Relaxed structures from a DFT study of the aqueous equilibrium [Ta(C3H2O4)(OH)3(H2O)] ⇌ [TaO(C3H2O4)(OH)2(H2O)]⁻ + H⁺; ligand, in any protonation state: malonate

They can include metastable forms and fragments. Learned potentials proposed many of the starting structures.

A dissolved species (3 C, 7 H, 8 O and 1 Ta atoms, singlet), relaxed in B3LYP-D4 in a continuum of water:
19
pbc="F F F"
Ta 0.388 0.124 -1.237
O -0.655 1.187 0.172
C -1.352 0.936 1.25
O -2.036 1.797 1.792
C -1.25 -0.463 1.83
C -1.232 -1.602 0.827
O -0.541 -1.411 -0.268
O -1.811 -2.658 1.052
H -2.047 -0.624 2.564
H -0.283 -0.508 2.365
O 1.829 -0.019 0.534
O 1.249 1.772 -1.672
O 1.673 -1.07 -1.994
O -0.903 0.122 -2.637
H 1.719 0.626 1.253
H 1.197 2.651 -1.27
H -1.057 0.821 -3.29
H 2.777 -0.029 0.319
H 2.333 -1.653 -1.592

A dissolved species (3 C, 9 H, 9 O and 1 Ta atoms, singlet), relaxed in B3LYP-D4 in a continuum of water:
22
pbc="F F F"
Ta 0.257 0.723 -1.975
O -0.573 -0.679 3.797
C 0.302 -1.569 3.358
O 0.799 -2.385 4.117
C 0.66 -1.552 1.881
C 0.07 -0.463 1.007
O 0.466 -0.455 -0.204
O -0.758 0.356 1.472
H 0.361 -2.525 1.457
H 1.757 -1.52 1.795
O -0.315 1.988 -3.296
O 1.664 -0.101 -2.988
O -1.096 -0.62 -2.348
O 1.428 1.902 -0.978
O -1.369 1.709 -0.718
H -0.848 -0.097 3.025
H -0.975 2.692 -3.21
H 1.511 -0.851 -3.585
H -1.447 -1.283 -1.737
H 1.688 1.87 -0.046
H -1.31 1.332 0.204
H -2.272 1.53 -1.028

A dissolved species (3 C, 9 H, 9 O and 1 Ta atoms, singlet), relaxed in B3LYP-D4 in a continuum of water:
22
pbc="F F F"
Ta 0.116 0.727 -0.161
O -0.003 -0.539 1.489
C -0.331 -1.782 1.709
O -0.268 -2.281 2.83
C -0.82 -2.582 0.517
C 0.013 -2.381 -0.733
O 0.366 -1.158 -1.016
O 0.323 -3.328 -1.452
H -1.835 -2.214 0.284
H -0.885 -3.646 0.768
O -0.014 2.668 -0.658
O -0.226 1.865 1.752
O -1.784 0.707 -0.447
O 2.009 0.965 0.067
O 0.411 0.845 -2.389
H 0.827 3.149 -0.648
H 0.091 1.43 2.563
H 0.097 2.781 1.749
H -2.478 1.326 -0.71
H 2.692 1.643 -0.018
H 0.921 0.118 -2.785
H 0.777 1.686 -2.71

A dissolved species (3 C, 9 H, 9 O and 1 Ta atoms, singlet), relaxed in B3LYP-D4 in a continuum of water:
22
pbc="F F F"
Ta 0.311 -0.363 -0.751
O -1.662 -0.997 -0.315
C -2.401 -0.985 0.752
O -3.468 -1.598 0.816
C -1.901 -0.191 1.948
C -1.197 1.101 1.595
O -0.334 1.05 0.612
O -1.404 2.139 2.215
H -1.155 -0.83 2.456
H -2.721 -0.002 2.649
O -0.578 -0.587 -2.473
O 2.117 0.42 0.411
O 0.599 -1.899 0.399
O 1.864 -0.959 -1.812
O 0.699 1.656 -1.697
H -0.016 -0.485 -3.257
H 2.858 0.775 -0.11
H 1.869 1.119 1.042
H 1.512 -2.17 0.582
H 2.705 -1.174 -1.381
H 1.187 1.642 -2.537
H 1.116 2.34 -1.146

A dissolved species (3 C, 7 H, 8 O and 1 Ta atoms, singlet), relaxed in B3LYP-D4 in a continuum of water:
19
pbc="F F F"
Ta -1.093 0.014 -1.173
O -0.626 1.056 0.737
C 0.029 0.737 1.737
O 0.102 1.528 2.774
C 0.812 -0.53 1.865
C 0.239 -1.744 1.138
O -0.419 -1.53 0.043
O 0.447 -2.867 1.586
H 0.991 -0.763 2.921
H 1.797 -0.324 1.405
O 1.284 0.205 -1.393
O -2.819 -0.066 -0.835
O -1.043 -1.096 -2.77
O -0.89 1.794 -1.949
H -0.398 2.356 2.619
H 1.808 -0.611 -1.342
H 1.627 0.697 -2.156
H -0.191 -1.243 -3.21
H -1.656 2.386 -1.996

A dissolved species (3 C, 11 H, 10 O and 1 Ta atoms, singlet), relaxed in B3LYP-D4 in a continuum of water:
25
pbc="F F F"
Ta -0.869 -0.267 -1.714
O 2.072 1.963 3.154
C 1.816 0.707 3.477
O 2.131 0.265 4.571
C 1.114 -0.166 2.45
C 0.786 0.431 1.093
O 0.251 -0.361 0.258
O 1.045 1.639 0.851
H 1.725 -1.069 2.298
H 0.173 -0.521 2.902
O -2.338 -1.191 -2.656
O -0.916 0.687 -3.433
O 0.584 -1.489 -2.143
O -2.011 0.863 -0.626
O 0.656 1.397 -1.705
O -1.578 -1.969 -0.313
H 1.739 2.121 2.215
H -2.893 -1.805 -2.154
H -1.596 0.36 -4.04
H 1.241 -1.815 -1.512
H -1.911 1.136 0.296
H 0.851 1.736 -0.787
H 0.397 2.146 -2.266
H -0.985 -1.932 0.462
H -1.485 -2.865 -0.68

A dissolved species (3 C, 7 H, 8 O and 1 Ta atoms, singlet), relaxed in B3LYP-D4 in a continuum of water:
19
pbc="F F F"
Ta -0.093 -1.281 1.089
O 0.83 -0.197 -0.811
C 0.789 0.992 -1.126
O 1.354 1.432 -2.228
C 0.139 2.065 -0.304
C -1.14 1.655 0.421
O -1.165 0.484 0.983
O -2.075 2.445 0.497
H -0.037 2.96 -0.91
H 0.873 2.328 0.481
O -1.672 -1.734 -0.475
O -0.961 -2.046 2.419
O 1.419 -0.465 1.986
O 0.77 -2.84 0.299
H 1.504 -0.487 2.951
H 1.291 -2.763 -0.515
H -1.398 -2.245 -1.256
H 1.797 0.699 -2.702
H -2.223 -1.002 -0.799

A dissolved species with 12 outer waters (3 C, 31 H, 20 O and 1 Ta atoms, singlet), relaxed in B3LYP-D4 in a continuum of water:
55
pbc="F F F"
Ta 0.332 -1.482 -0.186
O -0.938 -0.344 1.021
C -1.628 -0.529 2.095
O -2.307 0.384 2.59
C -1.555 -1.877 2.784
C -1.401 -3.093 1.889
O -0.615 -2.968 0.853
O -1.961 -4.15 2.159
H -2.417 -2.006 3.447
H -0.65 -1.841 3.418
O 1.614 -1.265 1.649
O 1.042 0.202 -0.744
O 1.775 -2.598 -0.754
O -0.814 -1.726 -1.68
H 1.502 -0.415 2.173
H 0.736 1.139 -0.58
H -0.711 -1.132 -2.495
H 2.573 -1.352 1.44
H 2.685 -2.557 -0.386
O -0.446 -0.173 -3.747
H 0.533 -0.187 -3.888
H -0.68 0.735 -3.428
O -2.554 -3.423 -3.154
H -1.988 -2.947 -2.513
H -2.476 -2.874 -3.965
O -1.24 2.229 -2.726
H -1.119 3.006 -3.291
H -0.77 2.445 -1.888
O 0.178 2.675 -0.375
H 0.871 3.35 -0.428
H -0.181 2.72 0.554
O -0.683 2.593 2.161
H -0.922 3.397 2.682
H -1.411 1.944 2.284
O -1.34 4.829 3.622
H -1.454 5.617 3.066
H -0.649 5.078 4.256
O 3.598 0.111 -1.645
H 4.01 0.988 -1.629
H 2.688 0.24 -1.273
O 4.047 -1.655 0.444
H 4.945 -1.942 0.666
H 4.125 -0.983 -0.275
O 1.337 0.956 3.068
H 0.651 1.595 2.75
H 2.165 1.46 3.089
O -3.611 0.22 5.039
H -3.129 0.232 4.181
H -3 -0.208 5.656
O 2.272 -0.416 -4.094
H 2.657 0.116 -4.807
H 2.814 -0.209 -3.299
O -2.103 -1.686 -5.347
H -2.878 -1.157 -5.593
H -1.522 -1.068 -4.842

A dissolved species with 12 outer waters (3 C, 31 H, 20 O and 1 Ta atoms, singlet), relaxed in B3LYP-D4 in a continuum of water:
55
pbc="F F F"
Ta -0.644 -0.316 -0.377
O -1.957 0.845 0.723
C -2.922 0.658 1.567
O -3.578 1.6 2.021
C -3.206 -0.761 2.023
C -3.009 -1.86 0.997
O -2.038 -1.726 0.144
O -3.73 -2.859 1.006
H -4.213 -0.825 2.451
H -2.485 -0.97 2.835
O 0.138 -0.699 1.653
O 0.412 1.272 -0.442
O 0.709 -1.614 -0.86
O -1.43 -0.167 -2.111
H 0.24 0.082 2.283
H 0.261 2.073 0.154
H -1.044 0.415 -2.796
H 0.936 -1.281 1.718
H 1.378 -1.951 -0.209
O 2.141 -2.453 1.258
H 3.098 -2.387 1.393
H 1.895 -3.416 1.33
O 0.578 1.532 -3.371
H 0.545 1.711 -2.411
H 1.051 0.665 -3.421
O -0.167 -4.379 -1.067
H -1.141 -4.502 -0.96
H -0.022 -3.413 -1.095
O 0.103 3.256 1.228
H 0.79 3.934 1.014
H -0.791 3.68 1.238
O 1.151 -4.949 1.241
H 1.772 -5.674 1.072
H 0.653 -4.826 0.389
O 0.293 1.406 3.202
H 0.285 2.154 2.551
H 1.123 1.497 3.693
O 2.826 3.138 -3.6
H 2.007 2.59 -3.673
H 3.467 2.71 -4.188
O 2.241 4.735 0.41
H 2.885 4.947 1.102
H 2.612 3.943 -0.058
O -2.497 4.069 1.314
H -2.918 3.214 1.574
H -2.721 4.688 2.026
O 1.799 -0.939 -3.347
H 2.763 -0.886 -3.262
H 1.483 -1.24 -2.465
O -2.862 -4.86 -0.705
H -3.363 -4.779 -1.53
H -3.209 -4.14 -0.126
O 3.038 2.453 -0.898
H 2.229 1.917 -0.786
H 3.047 2.689 -1.855

A dissolved species with 12 outer waters (3 C, 33 H, 21 O and 1 Ta atoms, singlet), relaxed in B3LYP-D4 in a continuum of water:
58
pbc="F F F"
Ta 0.904 0.539 -1.186
O -1.272 -2.447 3.497
C 0.019 -2.686 3.392
O 0.684 -2.969 4.383
C 0.627 -2.625 2.008
C 0.017 -1.589 1.082
O 0.783 -1.101 0.198
O -1.195 -1.279 1.216
H 0.445 -3.612 1.542
H 1.712 -2.493 2.079
O 0.616 2.139 -2.18
O 2.508 0.008 -2.046
O -0.247 -0.661 -2.29
O 1.661 1.389 0.378
O -1.081 1.036 -0.229
H -1.584 -2.043 2.63
H 0.005 2.907 -1.97
H 2.587 -0.162 -3.036
H -1.011 -1.158 -1.908
H 1.764 1.064 1.317
H -1.399 0.284 0.319
H -1.816 1.307 -0.845
O 1.911 0.729 2.934
H 2.367 -0.06 3.303
H 1.014 0.724 3.348
O 0.032 -0.915 6.264
H -0.709 -1.118 6.855
H 0.22 -1.755 5.8
O 3.147 -1.491 4.143
H 3.477 -1.221 5.014
H 2.4 -2.094 4.333
O -1.035 4.08 -1.47
H -0.729 4.03 -0.533
H -1.835 3.519 -1.526
O -1.746 0.68 -4.144
H -2.285 0.036 -4.628
H -1.184 0.144 -3.527
O 0.269 3.794 0.962
H 0.762 2.965 0.766
H -0.273 3.579 1.736
O 2.512 -0.357 -4.672
H 1.917 0.405 -4.879
H 1.909 -1.136 -4.668
O 0.762 1.797 -4.949
H 0.83 2.039 -3.998
H -0.133 1.401 -4.985
O -2.868 1.965 -1.984
H -3.814 1.788 -1.876
H -2.6 1.533 -2.834
O -2.423 -1.995 -1.262
H -3.218 -1.48 -1.467
H -2.226 -1.791 -0.327
O -0.585 0.702 4.09
H -1.134 0.168 3.497
H -0.441 0.131 4.882
O 0.689 -2.38 -4.201
H -0.023 -2.474 -4.852
H 0.318 -1.79 -3.497

A dissolved species with 12 outer waters (3 C, 33 H, 21 O and 1 Ta atoms, singlet), relaxed in B3LYP-D4 in a continuum of water:
58
pbc="F F F"
Ta 0.362 0.412 -1.63
O -0.442 -0.551 4.123
C 0.44 -1.446 3.7
O 1.254 -1.931 4.47
C 0.359 -1.855 2.244
C -0.146 -0.79 1.292
O 0.29 -0.842 0.103
O -0.973 0.066 1.702
H -0.367 -2.689 2.194
H 1.326 -2.248 1.913
O 0.011 1.786 -2.949
O 1.735 -0.468 -2.637
O -1.023 -0.848 -2.177
O 1.612 1.342 -0.486
O -1.238 1.538 -0.538
H -0.912 -0.169 3.317
H -0.578 2.543 -2.808
H 1.511 -0.968 -3.476
H -1.449 -1.561 -1.635
H 2.118 0.995 0.303
H -1.289 1.181 0.383
H -2.158 1.463 -0.921
O 0.754 3.535 1.043
H -0.213 3.498 1.093
H 0.995 2.8 0.434
O -3.653 -0.664 0.631
H -3.76 -0.011 -0.095
H -2.877 -0.347 1.127
O 2.181 2.673 3.286
H 1.58 3.023 2.59
H 1.604 2.383 4.029
O 3.044 0.649 1.643
H 2.773 1.299 2.336
H 3.243 -0.194 2.108
O -2.987 -0.088 -3.842
H -3.53 -0.855 -4.081
H -2.254 -0.448 -3.273
O 0.704 1.734 5.457
H -0.008 2.32 5.758
H 0.248 0.941 5.115
O 3.733 -1.711 2.999
H 2.999 -1.909 3.613
H 4.496 -1.536 3.57
O 1.02 -1.557 -4.968
H 0.5 -2.37 -4.872
H 0.36 -0.854 -5.201
O -0.675 0.568 -5.415
H -0.348 1.085 -4.647
H -1.572 0.307 -5.122
O -3.699 1.175 -1.512
H -3.603 0.779 -2.414
H -4.307 1.925 -1.6
O 3.73 -1.638 -1.041
H 3.049 -1.248 -1.632
H 4.168 -2.308 -1.584
O -2.318 -2.676 -0.665
H -2.936 -3.219 -1.177
H -2.884 -2.024 -0.179

A dissolved species (3 C, 6 H, 8 O and 1 Ta atoms, charge -1, singlet), relaxed in B3LYP-D4 in a continuum of water:
18
pbc="F F F"
Ta -0.472 0.839 0.964
O 0.083 0.997 -1.081
C 0.515 0.177 -1.984
O 0.668 0.509 -3.164
C 0.882 -1.232 -1.538
C -0.066 -1.905 -0.557
O -0.558 -1.176 0.396
O -0.319 -3.108 -0.663
H 1.029 -1.875 -2.412
H 1.852 -1.146 -1.015
O -2.358 0.819 0.439
O -0.998 0.584 2.829
O -0.266 2.755 0.996
O 1.395 0.42 1.396
H -2.885 0.046 0.194
H -0.321 0.43 3.505
H 0.021 3.324 0.267
H 1.797 -0.459 1.427

A dissolved species (3 C, 4 H, 7 O and 1 Ta atoms, charge -1, singlet), relaxed in B3LYP-D4 in a continuum of water:
15
pbc="F F F"
Ta -1.071 -0.638 0.897
O 1.916 -1.284 -2.052
C 1.327 -0.693 -1.15
O 0.328 -1.231 -0.507
C 1.769 0.69 -0.706
C 0.656 1.675 -0.389
O -0.391 1.213 0.232
O 0.771 2.864 -0.682
H 2.455 1.121 -1.443
H 2.328 0.546 0.237
O -2.766 0.299 1.203
O -1.921 -2.376 0.678
O -0.27 -0.783 2.459
H -2.807 1.25 1.381
H -2.327 -2.653 -0.158

A dissolved species (3 C, 8 H, 9 O and 1 Ta atoms, charge -1, singlet), relaxed in B3LYP-D4 in a continuum of water:
21
pbc="F F F"
Ta -1.799 -0.146 0.563
O 0.385 0.093 0.165
C 1.272 1.016 0.335
O 1.057 2.104 0.887
C 2.679 0.691 -0.151
C 2.852 -0.354 -1.241
O 1.869 -1.221 -1.424
O 3.874 -0.42 -1.905
H 3.229 0.305 0.727
H 3.192 1.612 -0.456
O -1.545 1.581 1.432
O -3.701 -0.296 0.963
O -2.112 0.697 -1.198
O -1.458 -1.84 -0.453
O -1.339 -1.227 2.144
H 1.104 -0.954 -0.828
H -1.244 -1.815 -1.396
H -2.192 0.22 -2.036
H -1.123 -2.17 2.135
H -0.657 2.003 1.365
H -4.345 0.121 0.372

A dissolved species (3 C, 6 H, 8 O and 1 Ta atoms, charge -1, singlet), relaxed in B3LYP-D4 in a continuum of water:
18
pbc="F F F"
Ta 0.255 -1.153 0.653
O 0.967 0.809 0.466
C 0.696 1.84 -0.271
O 1.272 2.921 -0.128
C -0.345 1.664 -1.366
C -1.578 0.846 -1.007
O -1.401 -0.236 -0.321
O -2.692 1.209 -1.4
H 0.16 1.117 -2.183
H -0.645 2.644 -1.753
O 1.123 -1.41 -1.082
O -0.812 -2.757 0.598
O -0.451 -0.476 2.353
O 1.832 -1.893 1.538
H 1.691 -0.783 -1.551
H -1.689 -2.863 0.201
H -0.274 0.389 2.746
H 1.893 -1.869 2.505

A dissolved species (3 C, 6 H, 8 O and 1 Ta atoms, charge -1, singlet), relaxed in B3LYP-D4 in a continuum of water:
18
pbc="F F F"
Ta 0.321 -0.108 -1.453
O -0.398 -1.461 -0.017
C -1.082 -1.412 1.085
O -1.477 -2.429 1.66
C -1.352 -0.042 1.685
C -1.682 1.077 0.709
O -1.043 1.1 -0.419
O -2.509 1.94 1.015
H -2.137 -0.115 2.446
H -0.42 0.261 2.196
O 1.779 -1.381 -1.793
O 1.2 1.537 -2.078
O -0.708 -0.531 -2.825
O 1.694 0.518 0.455
H 2.494 -1.472 -1.145
H 2.612 0.76 0.255
H 0.962 1.895 -2.945
H 1.746 -0.137 1.17

A dissolved species (3 C, 8 H, 9 O and 1 Ta atoms, charge -1, singlet), relaxed in B3LYP-D4 in a continuum of water:
21
pbc="F F F"
Ta 1.856 -0.393 -0.127
O -1.782 1.029 -1.594
C -2.274 1.886 -0.793
O -3.173 2.699 -1.094
C -1.736 1.954 0.655
C -0.887 0.762 1.009
O 0.355 0.828 0.636
O -1.371 -0.23 1.575
H -1.143 2.878 0.735
H -2.594 2.028 1.337
O 0.339 -0.392 -1.711
O 2.588 -1.936 -1.075
O 2.713 -0.591 1.617
O 0.399 -2.063 0.801
O 2.904 0.869 -0.786
H 2.352 -1.241 2.24
H -0.518 0.164 -1.62
H 2.194 -2.815 -0.977
H 0.135 -1.211 -2.189
H -0.001 -2.668 0.156
H -0.356 -1.556 1.205

A dissolved species (3 C, 6 H, 8 O and 1 Ta atoms, charge -1, singlet), relaxed in B3LYP-D4 in a continuum of water:
18
pbc="F F F"
Ta -0.333 1.051 0.737
O 1.268 0.307 -0.409
C 1.784 -0.859 -0.653
O 2.693 -1.019 -1.469
C 1.251 -2.038 0.146
C -0.258 -2.09 0.322
O -0.865 -0.976 0.59
O -0.857 -3.165 0.242
H 1.675 -1.937 1.163
H 1.614 -2.978 -0.281
O 0.254 2.853 0.216
O -2.227 1.433 1.097
O -1.282 1.006 -1.496
O 0.371 1.011 2.354
H 0.104 3.161 -0.69
H -2.545 1.464 2.011
H -1.998 1.642 -1.662
H -0.649 1.132 -2.221

A dissolved species (3 C, 8 H, 9 O and 1 Ta atoms, charge -1, singlet), relaxed in B3LYP-D4 in a continuum of water:
21
pbc="F F F"
Ta 0.133 0.067 -1.708
O -0.543 -0.567 0.192
C -0.058 -0.571 1.39
O 1.14 -0.816 1.631
C -1.008 -0.188 2.493
C -1.103 1.35 2.645
O -0.502 2.082 1.802
O -1.78 1.772 3.611
H -0.675 -0.61 3.451
H -2.019 -0.564 2.274
O 0.347 1.705 -0.721
O -1.55 0.588 -2.501
O -0.099 -1.838 -2.098
O 1.263 0.483 -3.209
O 2.118 -0.538 -0.773
H 0.064 1.851 0.223
H -2.066 -0.035 -3.037
H -0.325 -2.525 -1.456
H 2.229 0.44 -3.248
H 1.928 -0.743 0.195
H 2.506 -1.342 -1.156

A dissolved species (3 C, 8 H, 9 O and 1 Ta atoms, charge -1, singlet), relaxed in B3LYP-D4 in a continuum of water:
21
pbc="F F F"
Ta 1.316 1.8 -1.103
O -2.389 -2.665 0.721
C -1.668 -2.453 1.809
O -1.779 -3.178 2.786
C -0.721 -1.266 1.807
C -0.472 -0.538 0.495
O 0.465 0.304 0.479
O -1.216 -0.788 -0.501
H -1.135 -0.526 2.516
H 0.239 -1.583 2.239
O -0.399 2.714 -0.68
O -0.099 0.608 -2.428
O 2.498 0.231 -1.431
O 2.364 2.572 0.372
O 1.878 2.84 -2.429
H 0.369 0.005 -3.029
H 2.254 2.191 1.256
H -0.641 0.022 -1.82
H -1.056 2.288 -0.112
H -2.111 -1.978 0.029
H 2.302 -0.6 -0.976

A dissolved species (3 C, 8 H, 9 O and 1 Ta atoms, charge -1, singlet), relaxed in B3LYP-D4 in a continuum of water:
21
pbc="F F F"
Ta 1.387 -0.085 -1.306
O -0.203 -0.186 0.267
C -0.236 -0.101 1.555
O 0.765 0.029 2.274
C -1.608 -0.21 2.207
C -2.851 0.022 1.363
O -2.723 -0.03 0.047
O -3.941 0.218 1.878
H -1.69 -1.243 2.593
H -1.652 0.445 3.087
O 1.324 1.901 -1.053
O -0.2 0.263 -2.45
O 1.069 -2.008 -1.575
O 2.548 -0.278 0.248
O 2.821 -0.062 -2.617
H -1.745 -0.143 -0.164
H 1.924 2.259 -0.382
H -0.74 1.058 -2.34
H 0.298 -2.434 -1.973
H 2.137 -0.167 1.136
H 3.316 0.752 -2.796

A dissolved species (3 C, 4 H, 7 O and 1 Ta atoms, charge -1, singlet), relaxed in B3LYP-D4 in a continuum of water:
15
pbc="F F F"
Ta 0.939 0.795 -0.866
O 0.937 -0.116 0.999
C 0.077 -0.723 1.767
O 0.406 -1.241 2.833
C -1.371 -0.73 1.313
C -1.602 -0.966 -0.17
O -0.781 -0.395 -1.002
O -2.555 -1.646 -0.552
H -1.949 -1.45 1.904
H -1.766 0.281 1.528
O 2.873 0.927 -0.718
O 0.277 2.387 -0.529
O 0.989 0.605 -2.814
H 3.334 1.686 -0.331
H 0.191 0.585 -3.363

A dissolved species with 12 outer waters (3 C, 30 H, 20 O and 1 Ta atoms, charge -1, singlet), relaxed in B3LYP-D4 in a continuum of water:
54
pbc="F F F"
Ta -0.286 0.724 0.026
O 0.084 0.728 -2.032
C 0.542 -0.109 -2.899
O 0.472 0.116 -4.118
C 1.221 -1.37 -2.401
C 0.558 -2.081 -1.231
O -0.072 -1.382 -0.368
O 0.677 -3.318 -1.125
H 1.376 -2.069 -3.229
H 2.217 -1.061 -2.035
O -2.17 0.326 -0.222
O -0.57 0.33 1.987
O -0.402 2.598 0.032
O 1.633 0.584 0.417
H -2.613 -0.552 -0.097
H 0.25 0.339 2.504
H 0.092 3.363 0.48
H 2.053 -0.236 0.784
O -3.237 -2.118 0.3
H -4.16 -2.082 0.591
H -2.709 -2.242 1.126
O 0.767 -3.628 1.679
H 0.648 -3.662 0.705
H -0.041 -3.169 2.003
O -0.591 4.391 3.616
H -0.063 4.263 4.419
H -1.144 3.574 3.541
O -0.76 2.507 -4.844
H -0.321 1.662 -4.594
H -0.705 2.535 -5.811
O -2.14 2.152 3.263
H -2.489 1.75 4.073
H -1.584 1.449 2.836
O -3.896 2.169 1.031
H -3.344 1.546 0.511
H -3.392 2.252 1.868
O 3.003 2.674 1.517
H 2.52 1.898 1.133
H 3.213 2.413 2.426
O -1.516 -2.185 2.446
H -1.868 -2.256 3.346
H -1.207 -1.247 2.348
O 2.716 -1.678 1.478
H 2.023 -2.373 1.619
H 3.099 -1.519 2.354
O 1.914 -4.854 -3.061
H 1.48 -4.305 -2.366
H 1.976 -5.738 -2.671
O 1.38 -1.665 -6.049
H 1.063 -1.034 -5.363
H 1.267 -1.192 -6.887
O 0.903 4.436 1.306
H 0.419 4.45 2.169
H 1.712 3.892 1.469

A dissolved species with 12 outer waters (3 C, 30 H, 20 O and 1 Ta atoms, charge -1, singlet), relaxed in B3LYP-D4 in a continuum of water:
54
pbc="F F F"
Ta 0.355 0.504 -0.18
O 0.751 0.538 -2.224
C 0.758 -0.286 -3.221
O 0.833 0.109 -4.39
C 0.72 -1.774 -2.921
C -0.149 -2.213 -1.755
O -0.22 -1.453 -0.726
O -0.738 -3.308 -1.8
H 0.453 -2.331 -3.825
H 1.754 -2.056 -2.649
O -1.56 0.873 -0.377
O 0.037 0.125 1.735
O 0.833 2.362 -0.146
O 2.16 -0.21 0.13
H -2.309 0.222 -0.382
H 0.837 -0.218 2.206
H 0.638 3.02 -0.882
H 2.432 -0.576 0.995
O 0.156 3.998 -2.107
H -0.803 3.773 -2.04
H 0.449 3.605 -2.965
O 2.347 1.751 3.961
H 2.605 2.207 3.125
H 1.372 1.873 3.993
O -0.599 -5.002 -3.986
H -0.642 -4.398 -3.209
H -1.022 -5.82 -3.685
O -2.421 3.094 -1.701
H -2.929 3.636 -1.08
H -2.144 2.296 -1.181
O -2.586 -3.286 0.342
H -2.111 -2.924 1.124
H -1.901 -3.375 -0.357
O -3.621 -0.885 -0.487
H -4.354 -0.652 0.101
H -3.311 -1.776 -0.178
O 2.956 2.968 1.532
H 2.203 2.793 0.918
H 3.01 3.933 1.593
O 2.365 -0.797 2.893
H 2.433 0.039 3.417
H 1.913 -1.469 3.456
O -1.388 -2.056 2.573
H -2.125 -1.763 3.131
H -0.982 -1.223 2.225
O -0.466 1.954 3.712
H -0.7 2.817 3.339
H -0.406 1.348 2.935
O 0.834 -2.742 4.128
H -0.003 -2.55 3.642
H 0.618 -2.607 5.063
O 0.921 2.889 -4.541
H 1.83 3.125 -4.783
H 0.919 1.903 -4.49

A dissolved species with 12 outer waters (3 C, 30 H, 20 O and 1 Ta atoms, charge -1, singlet), relaxed in B3LYP-D4 in a continuum of water:
54
pbc="F F F"
Ta 0.429 0.837 0.864
O 2.084 -0.152 0.02
C 2.632 -1.311 0.116
O 3.497 -1.69 -0.692
C 2.235 -2.204 1.275
C 0.759 -2.221 1.636
O 0.098 -1.116 1.542
O 0.238 -3.268 2.037
H 2.76 -1.806 2.162
H 2.59 -3.226 1.107
O 0.799 2.38 -0.285
O -1.474 1.214 1.209
O -0.497 -0.153 -1.09
O 1.2 1.458 2.337
H 0.433 2.464 -1.196
H -1.671 1.971 1.821
H -1.289 0.38 -1.339
H 0.102 -0.096 -1.891
O -0.429 2.635 -2.761
H -1.308 2.361 -2.415
H -0.545 3.529 -3.115
O -4.558 -0.285 -1.084
H -4.212 -0.496 -0.175
H -4.33 -1.057 -1.623
O 4.659 -4.209 -0.598
H 5.318 -4.199 -1.308
H 4.25 -3.314 -0.626
O -1.583 -2.713 -1.381
H -2.276 -2.598 -2.048
H -1.191 -1.816 -1.267
O 0.082 4.643 1.131
H -0.267 5.293 0.503
H 0.36 3.873 0.576
O -2.596 1.633 -1.336
H -3.359 1.005 -1.367
H -2.346 1.668 -0.385
O 0.913 0.218 -3.309
H 0.632 1.155 -3.324
H 1.891 0.218 -3.168
O 2.094 -0.175 4.375
H 2.006 0.334 5.194
H 1.768 0.431 3.669
O -3.502 -0.678 1.391
H -2.746 -0.048 1.361
H -3.097 -1.579 1.395
O -2.451 -3.232 1.196
H -2.212 -3.12 0.245
H -1.575 -3.264 1.639
O -1.814 3.442 2.717
H -1.179 3.968 2.168
H -2.677 3.861 2.578
O 3.622 0.045 -2.841
H 3.647 -0.586 -2.081
H 4.089 -0.406 -3.56

A dissolved species with 12 outer waters (3 C, 30 H, 20 O and 1 Ta atoms, charge -1, singlet), relaxed in B3LYP-D4 in a continuum of water:
54
pbc="F F F"
Ta 0.703 0.088 -0.033
O 2.335 -0.252 -1.296
C 2.916 -1.255 -1.864
O 3.86 -1.111 -2.65
C 2.437 -2.65 -1.504
C 0.948 -2.823 -1.261
O 0.31 -1.873 -0.665
O 0.393 -3.878 -1.599
H 2.929 -2.902 -0.546
H 2.783 -3.372 -2.252
O 1.061 2.022 -0.051
O -1.157 0.163 0.528
O -0.303 0.544 -2.108
O 1.551 -0.282 1.501
H 0.42 2.573 -0.555
H -1.394 0.61 1.386
H -0.773 1.404 -2.019
H 0.3 0.657 -2.896
O -1.151 3.078 -1.361
H -1.706 3.219 -0.551
H -1.234 3.884 -1.891
O -3.169 -1.665 0.167
H -2.41 -1.037 0.238
H -2.809 -2.481 -0.254
O 3.468 2.901 -1.059
H 2.609 2.599 -0.673
H 3.394 3.865 -1.114
O 1.262 0.886 -4.26
H 0.9 1.568 -4.846
H 2.169 1.207 -4.011
O 2.374 -2.803 2.229
H 2.339 -2.822 3.196
H 2.074 -1.894 1.988
O -2.523 3.428 0.967
H -3.482 3.316 0.886
H -2.245 2.765 1.645
O -3.937 -2.153 2.709
H -3.671 -1.992 1.762
H -4.876 -2.391 2.671
O 3.79 1.562 -3.475
H 3.948 0.64 -3.168
H 3.685 2.078 -2.641
O -3.504 0.067 4.226
H -3.672 -0.755 3.695
H -3.141 -0.246 5.068
O -1.708 1.517 2.777
H -0.819 1.457 3.204
H -2.338 1.01 3.349
O -2.278 -4.032 -0.973
H -1.32 -3.971 -1.215
H -2.737 -4.202 -1.809
O 0.844 1.146 3.724
H 1.165 0.638 2.937
H 1.39 1.946 3.746
